Relaxed structures from a DFT study of WOCl4 adsorbed on Ru(0001), with a quarter layer of O in hcp hollows (2×2)

They can include metastable forms and reference structures, such as a clean host or a free molecule. Learned potentials proposed many of the starting structures, and made any amorphous part.

A slab (Cl4O5Ru64W), relaxed in r2SCAN+rVV10 with the first 32 atoms held:
74
Lattice="10.788 0 0 -5.394 9.3427 0 0 0 28" pbc="T T F"
Ru 0 1.557 5
Ru 2.697 1.557 5
Ru 5.394 1.557 5
Ru 8.091 1.557 5
Ru -1.349 3.893 5
Ru 1.349 3.893 5
Ru 4.045 3.893 5
Ru 6.743 3.893 5
Ru -2.697 6.229 5
Ru 0 6.229 5
Ru 2.697 6.229 5
Ru 5.394 6.229 5
Ru -4.045 8.564 5
Ru -1.349 8.564 5
Ru 1.349 8.564 5
Ru 4.045 8.564 5
Ru 1.349 0.779 7.126
Ru 4.045 0.779 7.126
Ru 6.743 0.779 7.126
Ru 9.44 0.779 7.126
Ru 0 3.114 7.126
Ru 2.697 3.114 7.126
Ru 5.394 3.114 7.126
Ru 8.091 3.114 7.126
Ru -1.349 5.45 7.126
Ru 1.349 5.45 7.126
Ru 4.045 5.45 7.126
Ru 6.743 5.45 7.126
Ru -2.697 7.786 7.126
Ru 0 7.786 7.126
Ru 2.697 7.786 7.126
Ru 5.394 7.786 7.126
Ru 2.704 1.533 9.239
Ru 0.005 1.555 9.231
Ru 5.4 1.556 9.233
Ru -2.693 6.224 9.233
Ru 2.703 6.225 9.213
Ru -4.021 8.571 9.239
Ru 8.086 1.53 9.256
Ru -1.327 3.911 9.256
Ru 1.333 3.9 9.26
Ru 4.066 3.904 9.283
Ru 6.718 3.907 9.273
Ru 0.009 6.194 9.267
Ru 5.395 6.205 9.283
Ru -1.366 8.575 9.255
Ru 1.383 8.574 9.267
Ru 4.031 8.574 9.26
Ru 4.024 0.73 11.338
Ru 9.347 0.743 11.329
Ru 2.68 3.112 11.319
Ru 8.098 3.111 11.26
Ru -0.015 3.213 11.329
Ru -2.666 7.829 11.338
Ru 0.023 7.773 11.262
Ru 5.387 7.802 11.319
Ru 1.417 0.739 11.436
Ru 6.829 0.729 11.357
Ru 5.403 3.208 11.358
Ru -1.262 5.4 11.357
Ru 1.269 5.407 11.353
Ru 4.125 5.404 11.36
Ru 6.666 5.396 11.358
Ru 2.695 7.876 11.353
O 5.448 1.574 12.484
O -2.685 6.174 12.484
O 2.693 6.231 12.479
O -0.093 1.611 12.648
O 2.674 0.014 12.897
Cl 2.497 2.909 13.762
Cl 5.472 8.062 13.762
W 1.24 0.842 13.95
Cl -0.258 1.707 15.481
Cl 2.475 0.129 15.756

A slab (Cl4O5Ru64W), relaxed in r2SCAN+rVV10 with the first 32 atoms held:
74
Lattice="10.788 0 0 -5.394 9.3427 0 0 0 28" pbc="T T F"
Ru 0 1.557 5
Ru 2.697 1.557 5
Ru 5.394 1.557 5
Ru 8.091 1.557 5
Ru -1.349 3.893 5
Ru 1.349 3.893 5
Ru 4.045 3.893 5
Ru 6.743 3.893 5
Ru -2.697 6.229 5
Ru 0 6.229 5
Ru 2.697 6.229 5
Ru 5.394 6.229 5
Ru -4.045 8.564 5
Ru -1.349 8.564 5
Ru 1.349 8.564 5
Ru 4.045 8.564 5
Ru 1.349 0.779 7.126
Ru 4.045 0.779 7.126
Ru 6.743 0.779 7.126
Ru 9.44 0.779 7.126
Ru 0 3.114 7.126
Ru 2.697 3.114 7.126
Ru 5.394 3.114 7.126
Ru 8.091 3.114 7.126
Ru -1.349 5.45 7.126
Ru 1.349 5.45 7.126
Ru 4.045 5.45 7.126
Ru 6.743 5.45 7.126
Ru -2.697 7.786 7.126
Ru 0 7.786 7.126
Ru 2.697 7.786 7.126
Ru 5.394 7.786 7.126
Ru 0.008 1.553 9.209
Ru 5.394 1.555 9.223
Ru -2.695 6.229 9.223
Ru 2.702 6.226 9.212
Ru 2.722 1.545 9.261
Ru 8.097 1.538 9.252
Ru -1.329 3.898 9.252
Ru 1.335 3.902 9.264
Ru 4.054 3.906 9.281
Ru 6.719 3.906 9.265
Ru 0.007 6.197 9.274
Ru 5.387 6.214 9.281
Ru -4.022 8.549 9.261
Ru -1.37 8.577 9.261
Ru 1.379 8.574 9.275
Ru 4.031 8.572 9.264
Ru 1.402 0.748 11.275
Ru 6.858 0.743 11.345
Ru 9.379 0.744 11.33
Ru 2.663 3.091 11.327
Ru 8.103 3.108 11.256
Ru -0.001 3.185 11.329
Ru 5.402 3.226 11.341
Ru -1.26 5.368 11.345
Ru 6.65 5.387 11.341
Ru 0.006 7.782 11.288
Ru 5.397 7.827 11.326
Ru 3.998 0.747 11.391
Ru 1.273 5.41 11.352
Ru 4.117 5.409 11.364
Ru -2.693 7.843 11.391
Ru 2.694 7.871 11.352
O 5.476 1.625 12.453
O -2.715 6.124 12.453
O 2.686 6.235 12.486
O 0.042 1.533 12.68
Cl -1.149 8.449 13.285
Cl 2.394 2.835 13.861
Cl 5.485 8.188 13.861
W 0.851 1.066 14.367
O -0.285 1.722 15.411
Cl 2.412 0.165 15.783

A slab (Cl4O5Ru64W), relaxed in rev-vdW-DF2 with the first 32 atoms held:
74
Lattice="10.8452 0 0 -5.4226 9.3922 0 0 0 28.1484" pbc="T T F"
Ru 0 1.565 5.027
Ru 2.711 1.565 5.027
Ru 5.423 1.565 5.027
Ru 8.134 1.565 5.027
Ru -1.356 3.914 5.027
Ru 1.356 3.914 5.027
Ru 4.066 3.914 5.027
Ru 6.779 3.914 5.027
Ru -2.711 6.262 5.027
Ru 0 6.262 5.027
Ru 2.711 6.262 5.027
Ru 5.423 6.262 5.027
Ru -4.066 8.609 5.027
Ru -1.356 8.609 5.027
Ru 1.356 8.609 5.027
Ru 4.066 8.609 5.027
Ru 1.356 0.783 7.164
Ru 4.066 0.783 7.164
Ru 6.779 0.783 7.164
Ru 9.49 0.783 7.164
Ru 0 3.131 7.164
Ru 2.711 3.131 7.164
Ru 5.423 3.131 7.164
Ru 8.134 3.131 7.164
Ru -1.356 5.479 7.164
Ru 1.356 5.479 7.164
Ru 4.066 5.479 7.164
Ru 6.779 5.479 7.164
Ru -2.711 7.827 7.164
Ru 0 7.827 7.164
Ru 2.711 7.827 7.164
Ru 5.423 7.827 7.164
Ru 8.148 1.544 9.298
Ru 0.007 1.562 9.28
Ru 2.699 1.556 9.298
Ru 5.428 1.563 9.254
Ru -1.325 3.925 9.319
Ru 1.347 3.929 9.335
Ru 4.083 3.922 9.313
Ru 6.76 3.928 9.302
Ru 5.427 6.234 9.317
Ru -2.704 6.254 9.278
Ru 0.011 6.251 9.343
Ru 2.716 6.258 9.265
Ru -4.046 8.618 9.314
Ru -1.37 8.607 9.304
Ru 1.376 8.607 9.309
Ru 4.043 8.621 9.314
Ru 4.027 0.764 11.341
Ru 8.126 3.123 11.322
Ru 5.394 7.811 11.324
Ru 1.391 0.73 11.426
Ru 6.891 0.732 11.373
Ru 9.404 0.743 11.41
Ru 2.743 3.113 11.397
Ru -0.006 3.226 11.413
Ru 5.434 3.238 11.388
Ru -1.264 5.415 11.414
Ru 1.285 5.439 11.428
Ru 4.149 5.437 11.415
Ru 6.697 5.42 11.408
Ru -2.742 7.866 11.416
Ru -0.01 7.864 11.428
Ru 2.714 7.913 11.416
O -0.066 1.609 12.546
O -2.701 6.167 12.537
O 5.444 1.545 12.586
O 2.728 6.266 12.551
O -0.271 8.404 13.524
Cl -3.308 9.005 13.516
Cl 3.091 2.744 13.828
W 4.469 0.546 14.071
Cl 6.236 1.479 15.232
Cl 3.519 0.155 16.135

A slab (Cl4O5Ru64W), relaxed in vdW-DF2 with the first 32 atoms held:
74
Lattice="11.1785 0 0 -5.5893 9.6809 0 0 0 29.0136" pbc="T T F"
Ru 0 1.613 5.181
Ru 2.795 1.613 5.181
Ru 5.589 1.613 5.181
Ru 8.384 1.613 5.181
Ru -1.398 4.034 5.181
Ru 1.398 4.034 5.181
Ru 4.191 4.034 5.181
Ru 6.987 4.034 5.181
Ru -2.795 6.455 5.181
Ru 0 6.455 5.181
Ru 2.795 6.455 5.181
Ru 5.589 6.455 5.181
Ru -4.191 8.874 5.181
Ru -1.398 8.874 5.181
Ru 1.398 8.874 5.181
Ru 4.191 8.874 5.181
Ru 1.398 0.807 7.384
Ru 4.191 0.807 7.384
Ru 6.987 0.807 7.384
Ru 9.782 0.807 7.384
Ru 0 3.227 7.384
Ru 2.795 3.227 7.384
Ru 5.589 3.227 7.384
Ru 8.384 3.227 7.384
Ru -1.398 5.647 7.384
Ru 1.398 5.647 7.384
Ru 4.191 5.647 7.384
Ru 6.987 5.647 7.384
Ru -2.795 8.068 7.384
Ru 0 8.068 7.384
Ru 2.795 8.068 7.384
Ru 5.589 8.068 7.384
Ru 5.593 1.611 9.534
Ru 2.798 6.45 9.54
Ru 0.01 1.61 9.563
Ru 2.781 1.603 9.587
Ru 8.397 1.587 9.585
Ru -1.362 4.049 9.608
Ru 4.211 4.044 9.603
Ru 6.963 4.05 9.588
Ru 1.386 4.052 9.628
Ru 0.012 6.441 9.639
Ru 5.592 6.42 9.606
Ru -2.787 6.45 9.56
Ru -4.168 8.883 9.6
Ru -1.416 8.871 9.592
Ru 1.421 8.874 9.601
Ru 4.162 8.888 9.601
Ru 7.119 0.748 11.73
Ru 4.139 0.779 11.68
Ru 2.829 3.213 11.74
Ru 8.373 3.218 11.66
Ru 5.603 3.356 11.745
Ru 5.559 8.052 11.66
Ru 1.444 0.746 11.773
Ru 9.682 0.759 11.762
Ru -0.007 3.339 11.768
Ru -1.291 5.576 11.771
Ru 1.313 5.599 11.784
Ru 4.291 5.599 11.769
Ru 6.894 5.58 11.76
Ru -2.827 8.119 11.768
Ru -0.004 8.103 11.759
Ru 2.799 8.171 11.771
O 5.59 1.581 12.939
O -0.067 1.654 12.88
O -2.786 6.356 12.875
O 2.815 6.46 12.889
O -0.28 8.738 14.027
Cl -3.389 9.281 14
Cl 3.207 2.864 14.283
W 4.664 0.623 14.537
Cl 6.517 1.604 15.614
Cl 3.736 0.302 16.663

A slab (Cl4O5Ru64W), relaxed in rev-vdW-DF2 with the first 32 atoms held:
74
Lattice="10.8452 0 0 -5.4226 9.3922 0 0 0 28.1484" pbc="T T F"
Ru 0 1.565 5.027
Ru 2.711 1.565 5.027
Ru 5.423 1.565 5.027
Ru 8.134 1.565 5.027
Ru -1.356 3.914 5.027
Ru 1.356 3.914 5.027
Ru 4.066 3.914 5.027
Ru 6.779 3.914 5.027
Ru -2.711 6.262 5.027
Ru 0 6.262 5.027
Ru 2.711 6.262 5.027
Ru 5.423 6.262 5.027
Ru -4.066 8.609 5.027
Ru -1.356 8.609 5.027
Ru 1.356 8.609 5.027
Ru 4.066 8.609 5.027
Ru 1.356 0.783 7.164
Ru 4.066 0.783 7.164
Ru 6.779 0.783 7.164
Ru 9.49 0.783 7.164
Ru 0 3.131 7.164
Ru 2.711 3.131 7.164
Ru 5.423 3.131 7.164
Ru 8.134 3.131 7.164
Ru -1.356 5.479 7.164
Ru 1.356 5.479 7.164
Ru 4.066 5.479 7.164
Ru 6.779 5.479 7.164
Ru -2.711 7.827 7.164
Ru 0 7.827 7.164
Ru 2.711 7.827 7.164
Ru 5.423 7.827 7.164
Ru 2.727 1.541 9.321
Ru 8.138 1.541 9.286
Ru 0.016 1.574 9.258
Ru 5.428 1.561 9.268
Ru -1.334 3.909 9.314
Ru 1.337 3.933 9.305
Ru 4.09 3.921 9.329
Ru 6.761 3.926 9.323
Ru 0.009 6.242 9.319
Ru 5.432 6.237 9.318
Ru -2.699 6.253 9.269
Ru 2.71 6.263 9.279
Ru -4.043 8.613 9.312
Ru -1.381 8.621 9.319
Ru 1.37 8.62 9.302
Ru 4.048 8.626 9.285
Ru -0.003 7.823 11.33
Ru 1.449 0.72 11.398
Ru 3.985 0.738 11.422
Ru 6.812 0.732 11.4
Ru 9.41 0.741 11.389
Ru 2.702 3.133 11.361
Ru 8.147 3.113 11.37
Ru 0.001 3.21 11.448
Ru 5.417 3.218 11.412
Ru -1.294 5.449 11.393
Ru 4.173 5.432 11.405
Ru 6.714 5.435 11.416
Ru 5.417 7.838 11.361
Ru -2.701 7.913 11.416
Ru 2.692 7.917 11.39
Ru 1.286 5.46 11.463
O 2.787 6.319 12.52
O 0.002 1.475 12.608
O 5.4 1.572 12.555
O -2.704 6.265 12.556
Cl 1.496 3.849 13.374
Cl 8.273 2.833 13.804
Cl 5.265 8.03 13.818
W 9.172 0.544 13.888
O 2.318 9.133 14.345
Cl -0.528 1.252 15.763

A slab (Cl4O5Ru64W), relaxed in vdW-DF2 with the first 32 atoms held:
74
Lattice="11.1785 0 0 -5.5893 9.6809 0 0 0 29.0136" pbc="T T F"
Ru 0 1.613 5.181
Ru 2.795 1.613 5.181
Ru 5.589 1.613 5.181
Ru 8.384 1.613 5.181
Ru -1.398 4.034 5.181
Ru 1.398 4.034 5.181
Ru 4.191 4.034 5.181
Ru 6.987 4.034 5.181
Ru -2.795 6.455 5.181
Ru 0 6.455 5.181
Ru 2.795 6.455 5.181
Ru 5.589 6.455 5.181
Ru -4.191 8.874 5.181
Ru -1.398 8.874 5.181
Ru 1.398 8.874 5.181
Ru 4.191 8.874 5.181
Ru 1.398 0.807 7.384
Ru 4.191 0.807 7.384
Ru 6.987 0.807 7.384
Ru 9.782 0.807 7.384
Ru 0 3.227 7.384
Ru 2.795 3.227 7.384
Ru 5.589 3.227 7.384
Ru 8.384 3.227 7.384
Ru -1.398 5.647 7.384
Ru 1.398 5.647 7.384
Ru 4.191 5.647 7.384
Ru 6.987 5.647 7.384
Ru -2.795 8.068 7.384
Ru 0 8.068 7.384
Ru 2.795 8.068 7.384
Ru 5.589 8.068 7.384
Ru 0.009 1.615 9.535
Ru 5.596 1.609 9.547
Ru -2.794 6.451 9.536
Ru 2.799 6.456 9.546
Ru 2.808 1.596 9.605
Ru 8.403 1.584 9.579
Ru -1.373 4.041 9.608
Ru 1.387 4.048 9.602
Ru 4.211 4.042 9.618
Ru 6.97 4.048 9.62
Ru 0 6.424 9.612
Ru 5.595 6.429 9.622
Ru -4.17 8.883 9.608
Ru -1.424 8.885 9.608
Ru 1.423 8.884 9.592
Ru 4.173 8.899 9.58
Ru 7.05 0.732 11.737
Ru 2.792 3.225 11.722
Ru 8.403 3.21 11.718
Ru -0.003 8.066 11.673
Ru 5.584 8.09 11.719
Ru 2.761 8.152 11.738
Ru 1.502 0.75 11.754
Ru 4.1 0.738 11.768
Ru 9.695 0.758 11.821
Ru 0.004 3.34 11.751
Ru 5.601 3.335 11.762
Ru -1.297 5.598 11.765
Ru 1.291 5.604 11.768
Ru 4.3 5.599 11.767
Ru 6.906 5.601 11.768
Ru -2.789 8.171 11.763
O 5.599 1.601 12.855
O -2.78 6.457 12.879
O 2.793 6.457 12.858
O 0.047 1.633 12.992
Cl 2.837 3.24 14.087
Cl 8.592 3.001 14.274
Cl 5.504 8.358 14.285
W 9.647 0.72 14.399
O 2.627 9.584 14.897
Cl -0.273 1.469 16.226
